Relaxed surfaces of La8PdMoTa6O32 (P1)

Miller indices refer to the conventional cell with roughly a = 11.2 Å, b = 7.4 Å, c = 7.8 Å, alpha = 90.0°, beta = 90.2°, gamma = 89.9°. A slab's termination, or an adsorbate's site, needn't be the most stable one. Unless it was free, the lattice is the bulk crystal's, which may come from another functional.

A (001) slab (16 La, 2 Mo, 64 O, 2 Pd and 12 Ta atoms), relaxed in r2SCAN with the first 41 atoms held:
96
Lattice="7.4473 0 0 -0.0185 11.2492 0 0 0 31.4054" pbc="T T F"
O 6.954 0.87 12.135
Ta 0.008 2.779 12.053
Ta 3.668 2.774 12.068
O 4.17 0.875 12.178
O 5.56 3.333 12.345
O 5.543 8.939 13.628
O 6.942 6.504 13.815
O 4.177 6.579 13.821
La 1.805 5.2 13.947
Ta 0.032 8.389 13.901
Mo 3.703 8.414 13.92
La 5.613 0.125 13.972
O 0.364 2.99 13.972
O 3.286 2.994 13.971
O 3.192 10.213 14.081
O 0.492 10.278 14.086
O 1.872 7.766 14.192
O 5.56 3.588 15.602
O 4.192 1.043 15.734
O 6.928 1.041 15.773
O 4.038 8.351 15.803
Ta 3.73 2.932 15.947
La 5.552 6.124 15.914
O 7.034 8.333 15.855
La 1.839 11.197 15.927
Ta 7.393 2.934 15.962
O 0.452 4.835 16.011
O 3.23 4.836 15.981
O 1.838 2.374 16.25
O 1.821 8.018 17.496
O 0.411 10.474 17.732
La 1.879 5.638 17.838
Pd 3.708 8.569 17.816
Ta 7.375 8.562 17.787
O 3.233 10.525 17.752
La 5.528 0.452 17.859
O 4.077 2.726 17.864
O 7.023 2.743 17.866
O 4.178 6.633 17.923
O 6.927 6.672 17.958
O 5.554 9.225 18.108
O 3.746 1.338 7.403
O 0.004 1.356 7.382
O 5.605 3.5 7.741
La 1.858 0.141 8.101
O 3.411 4.852 8.108
O 6.652 8.243 8.138
O 0.341 4.861 8.16
La 5.691 6.106 8.223
Ta 3.789 2.988 8.304
Ta 7.409 2.979 8.317
O 1.872 2.653 8.702
O 1.79 8.111 9.477
O 0.344 10.524 9.787
O 3.228 10.645 9.849
La 1.926 5.694 9.874
Ta 7.321 8.565 9.868
O 4.208 6.706 10
Pd 3.678 8.651 10.02
O 6.927 2.526 10.051
O 4.223 2.555 10.061
La 5.525 0.319 10.19
O 6.975 6.638 10.181
O 5.538 9.228 10.472
O 1.843 2.115 11.662
O 0.484 4.615 11.743
O 3.246 4.648 11.741
La 5.55 5.811 11.964
O 0.346 8.652 11.951
La 1.804 10.762 11.968
O 3.244 8.594 12.104
O 1.851 2.056 19.501
O 0.512 4.653 19.615
O 3.2 4.688 19.659
O 3.303 8.698 19.665
O 0.397 8.599 19.767
Ta 0.026 2.754 19.919
La 5.526 5.762 19.868
La 1.953 10.84 19.896
O 4.2 0.842 20.03
O 6.915 0.832 19.964
Ta 3.659 2.777 19.966
O 5.561 3.345 20.136
La 1.774 5.024 21.631
O 7.126 6.468 21.559
O 4.014 6.602 21.61
Ta 0.068 8.351 21.572
O 0.4 3.076 21.707
O 3.241 3.092 21.732
La 5.63 11.206 21.697
O 5.631 8.769 21.776
O 3.429 10.057 21.877
O 0.339 10.234 21.929
Mo 3.678 8.263 22.309
O 1.806 7.847 22.352
O 4.043 8.206 23.955

A (001) slab (16 La, 2 Mo, 64 O, 2 Pd and 12 Ta atoms), relaxed in r2SCAN with the first 43 atoms held:
96
Lattice="7.4473 0 0 -0.0185 11.2492 0 0 0 29.8304" pbc="T T F"
O 6.928 1.041 11.893
O 4.038 8.351 11.923
La 5.552 6.124 12.034
O 7.034 8.333 11.975
La 1.839 11.197 12.047
Ta 3.73 2.932 12.068
Ta 7.393 2.934 12.082
O 0.452 4.835 12.131
O 3.23 4.836 12.101
O 1.838 2.374 12.37
O 1.821 8.018 13.616
Pd 3.708 8.569 13.937
Ta 7.375 8.562 13.908
O 0.411 10.474 13.852
O 3.233 10.525 13.872
La 5.528 0.452 13.979
O 4.077 2.726 13.984
O 7.023 2.743 13.986
La 1.879 5.638 13.958
O 4.178 6.633 14.043
O 6.927 6.672 14.078
O 5.554 9.225 14.228
O 1.836 2.14 15.602
O 0.479 4.687 15.774
O 3.21 4.698 15.795
La 5.549 5.785 15.858
O 0.343 8.634 15.888
O 3.364 8.619 15.944
La 1.832 10.858 15.865
O 6.95 0.895 16.037
Ta 0.004 2.804 15.955
Ta 3.665 2.799 15.97
O 4.167 0.899 16.08
O 5.557 3.358 16.247
O 5.539 8.964 17.53
O 6.939 6.529 17.717
O 4.173 6.604 17.723
La 1.802 5.224 17.85
Ta 0.028 8.414 17.804
Mo 3.7 8.439 17.822
La 5.609 0.149 17.874
O 0.361 3.014 17.874
O 3.283 3.018 17.873
O 0.02 4.37 7.469
O 3.679 4.37 7.467
O 1.843 2.187 7.68
La 5.575 5.526 8.073
O 4.001 0.795 8.248
O 7.125 0.797 8.2
O 0.454 8.684 8.162
La 1.783 10.635 8.235
Ta 0.055 2.673 8.314
Ta 3.628 2.674 8.32
O 3.281 8.577 8.292
O 5.569 2.99 8.639
O 5.544 8.879 9.709
O 6.986 6.41 9.826
La 5.59 0.077 9.948
O 4.156 6.463 9.874
Ta 0.024 8.357 9.95
Mo 3.693 8.364 10.021
O 0.484 3.096 10.067
O 3.177 3.152 10.05
La 1.831 5.34 10.166
O 3.184 10.202 10.217
O 0.492 10.273 10.215
O 1.856 7.709 10.401
O 4.178 1.1 11.702
O 5.564 3.581 11.651
O 3.138 10.25 17.968
O 0.474 10.296 18.037
O 1.829 7.767 18.147
O 5.542 3.691 19.516
O 6.903 1.101 19.645
O 4.083 8.359 19.571
O 4.202 1.055 19.656
O 6.963 8.381 19.805
La 1.837 0.014 19.879
Ta 7.367 2.999 19.946
O 0.457 4.931 19.95
La 5.477 6.148 19.894
Ta 3.733 2.974 19.974
O 3.2 4.916 20.038
O 1.829 2.423 20.149
O 0.269 10.512 21.529
Ta 7.216 8.656 21.646
La 5.618 0.708 21.652
O 4.14 2.629 21.741
O 7.003 2.699 21.73
La 1.686 5.787 21.71
O 3.377 10.449 21.683
O 3.917 6.957 21.85
O 6.979 6.721 21.879
O 1.643 8.181 22.119
Pd 3.61 8.724 22.252
O 5.574 9.226 22.441

A (100) slab (8 La, 1 Mo, 32 O, 1 Pd and 6 Ta atoms), relaxed in r2SCAN with the first 14 atoms held:
48
Lattice="7.4473 0 0 -0.0035 7.7822 0 0 0 26.7059" pbc="T T F"
O 1.89 6.996 11.245
O 4.2 2.941 12.39
O 6.949 2.977 12.351
O 4.195 6.621 12.431
O 6.961 6.615 12.506
La 5.574 0.931 12.893
La 5.571 4.754 13.244
La 1.901 2.854 13.385
La 1.824 6.743 13.811
O 0.474 1.024 14.182
O 3.252 0.994 14.181
O 0.501 4.666 14.341
O 3.232 4.687 14.331
O 5.582 0.611 15.428
O 3.265 2.863 8.508
La 1.892 4.73 8.52
O 0.493 2.799 8.584
O 3.27 6.736 8.791
O 0.576 6.797 8.751
La 1.974 0.987 8.862
O 5.525 3.286 9.962
O 5.579 6.272 10.185
Ta 7.244 2.882 10.417
O 4.05 0.795 10.547
Pd 3.725 2.865 10.48
O 0.433 4.763 10.46
O 3.281 4.804 10.532
O 7.1 0.872 10.582
Ta 0.079 6.709 10.619
Mo 3.887 6.666 10.557
O 1.84 2.377 10.963
O 5.583 5.216 15.736
Ta 0.036 0.986 16.095
Ta 3.68 0.979 16.104
O 0.323 6.774 16.141
O 4.202 2.884 16.215
O 6.958 2.886 16.229
Ta 0.085 4.786 16.238
Ta 3.631 4.786 16.244
O 3.4 6.77 16.169
O 1.86 1.41 16.46
O 1.859 4.353 16.73
La 5.582 6.753 17.93
O 4.233 0.897 17.986
O 6.938 0.89 17.981
O 4.218 4.831 18.115
O 6.951 4.842 18.114
La 5.587 2.863 18.235

A (010) slab (16 La, 2 Mo, 64 O, 2 Pd and 12 Ta atoms), relaxed in r2SCAN with the first 40 atoms held:
96
Lattice="7.7822 0 0 -0.0354 11.2491 0 0 0 30.5486" pbc="T T F"
O 6.888 1.076 12.918
O 0.989 6.459 12.948
O 4.682 6.608 12.93
O 2.778 0.775 12.962
O 6.756 8.295 13.001
O 4.844 2.688 13.091
Pd 2.836 2.732 13.434
Mo 6.721 2.874 13.427
Ta 0.949 8.363 13.445
Ta 4.851 8.509 13.382
O 0.822 2.944 13.763
O 2.865 8.575 13.793
O 2.936 4.669 13.901
O 6.616 4.71 13.897
O 0.73 10.253 13.904
O 4.955 10.409 13.881
La 2.852 10.852 15.24
O 3.129 2.08 15.281
O 6.43 2.352 15.267
La 0.925 5.175 15.272
La 4.748 5.525 15.27
O 0.605 7.709 15.276
O 5.129 7.954 15.275
La 6.746 11.167 15.323
O 2.97 4.635 16.649
O 0.767 10.259 16.641
O 6.608 4.789 16.663
O 2.866 8.564 16.739
O 4.911 10.418 16.664
O 0.872 2.968 16.758
Ta 2.805 2.745 17.101
Ta 0.963 8.367 17.108
Ta 6.701 2.906 17.203
Ta 4.835 8.51 17.169
O 4.786 2.68 17.517
O 6.754 8.306 17.526
O 2.756 0.833 17.587
O 1.017 6.467 17.618
O 4.659 6.627 17.646
O 6.891 1.018 17.666
O 0.732 7.469 7.829
O 6.632 1.87 7.852
La 0.888 5.203 8.077
La 6.73 10.821 8.096
O 5.117 9.249 8.295
O 2.615 3.696 8.422
O 6.861 4.409 9.118
O 0.776 10.052 9.154
Ta 0.972 8.197 9.546
Ta 6.653 2.584 9.569
O 2.906 8.072 9.563
Ta 4.819 8.205 9.82
O 0.81 2.197 9.901
Ta 2.76 2.522 9.871
O 4.758 2.551 10.028
O 2.932 0.656 10.147
O 6.806 8.007 10.085
O 6.578 0.52 10.182
O 1.043 6.168 10.158
O 4.784 6.342 10.2
La 0.93 0.011 11.429
O 2.61 3.419 11.532
La 6.777 5.886 11.508
O 4.596 9.181 11.463
O 6.876 3.396 11.619
O 1.232 8.84 11.551
La 2.874 5.786 11.679
La 4.787 0.479 11.761
La 6.713 6.11 18.836
La 0.946 0.218 18.944
La 4.762 0.233 18.932
O 2.486 3.196 18.956
O 4.627 9.103 19.017
O 6.981 3.524 19.132
O 1.125 9.06 19.062
La 2.827 5.628 19.177
O 2.849 0.487 20.374
O 4.954 6.019 20.372
O 0.782 6.306 20.405
O 6.647 0.749 20.473
O 4.864 2.673 20.555
Mo 6.807 2.538 20.749
O 2.915 7.757 20.696
Ta 0.965 8.169 20.747
O 6.745 8.158 20.653
Pd 2.858 2.512 20.826
O 0.856 2.278 20.861
Ta 4.83 8.076 21.156
O 2.811 4.399 21.307
O 4.618 9.815 21.811
O 1.167 9.407 22.128
O 6.678 3.414 22.281
La 4.687 4.824 22.343
La 2.876 10.994 22.572
O 3.21 1.964 22.678
O 4.849 7.134 22.745

A (01-1) slab (16 La, 2 Mo, 64 O, 2 Pd and 12 Ta atoms), relaxed in r2SCAN with the first 40 atoms held:
96
Lattice="10.769 0 0 -0.0128 11.2492 0 0 0 25.5897" pbc="T T F"
La 9.881 0.443 10.812
Ta 7.145 2.732 10.786
Mo 1.812 2.868 10.806
La 4.525 5.164 10.76
O 4.3 7.7 10.979
O 9.674 9.16 10.986
O 7.443 0.821 11.176
O 2.063 4.703 11.214
O 0 6.606 11.849
O 5.363 10.25 11.847
O 0.223 2.685 11.862
O 5.512 2.959 11.875
Ta 5.826 8.359 12.054
Ta 0.437 8.506 12.054
La 3.15 11.162 12.14
La 8.524 5.661 12.158
O 2.874 2.347 12.338
O 0.858 10.407 12.338
O 8.242 3.28 12.355
O 6.215 6.458 12.388
O 9.408 0.777 13.202
O 3.97 4.785 13.217
O 1.946 7.952 13.23
O 7.34 8.923 13.221
La 7.128 0.1 13.456
Pd 9.779 2.735 13.498
Ta 4.408 2.902 13.547
La 1.664 5.525 13.496
O 4.677 8.302 13.732
O 10.055 8.578 13.725
O 4.864 1.014 13.755
O 10.176 4.672 13.762
O 8.113 6.465 14.416
O 2.752 10.418 14.38
O 0.499 2.083 14.631
O 5.889 3.53 14.675
La 5.66 6.096 14.793
Ta 8.431 8.37 14.799
Ta 3.043 8.51 14.801
La 0.28 10.856 14.774
O 3.945 1.594 7.063
O 9.269 4.253 7.281
O 0.087 1.462 7.526
O 7.699 7.817 7.844
O 2.314 9.27 7.85
Pd 5.016 2.741 7.922
La 2.186 0.197 8.076
La 7.519 5.678 8.112
O 5.228 4.525 8.216
Ta 10.098 2.947 8.275
O 10.453 8.152 8.443
O 5.028 8.799 8.478
O 3 6.598 8.989
O 8.46 10.395 9.037
O 6.232 1.971 9.149
O 0.695 3.782 9.226
Ta 3.373 8.486 9.208
Ta 8.83 8.495 9.212
La 0.737 6.341 9.467
La 6.147 10.563 9.484
O 8.904 2.476 9.651
O 3.293 2.902 9.817
O 8.906 6.483 9.843
O 3.5 10.514 9.872
O 1.34 1.151 10.13
O 6.939 4.56 10.229
O 1.62 8.378 10.564
O 7 8.532 10.56
O 3.205 2.709 15.049
O 8.535 2.838 15.125
O 3.357 6.741 15.497
O 8.719 10.142 15.491
O 6.682 0.79 15.831
O 1.304 4.813 15.791
La 4.058 0.704 16.04
La 9.519 4.84 16.019
O 6.7 8.117 15.98
O 1.333 8.765 15.971
Ta 1.391 2.767 16.372
Mo 6.869 2.855 16.383
O 9.487 7.502 16.396
O 4.092 9.376 16.416
O 1.751 0.862 16.529
O 7.143 4.654 16.619
O 5.279 2.597 17.088
O 10.565 3.099 17.204
Ta 0.111 8.328 17.334
Ta 5.494 8.552 17.352
La 8.09 11.215 17.543
La 2.701 5.607 17.591
O 2.569 3.44 17.724
O 7.858 2.21 17.757
O 4.81 7.011 18.044
O 10.148 9.85 18.039
O 0.93 7.056 18.369
O 6.338 9.822 18.38
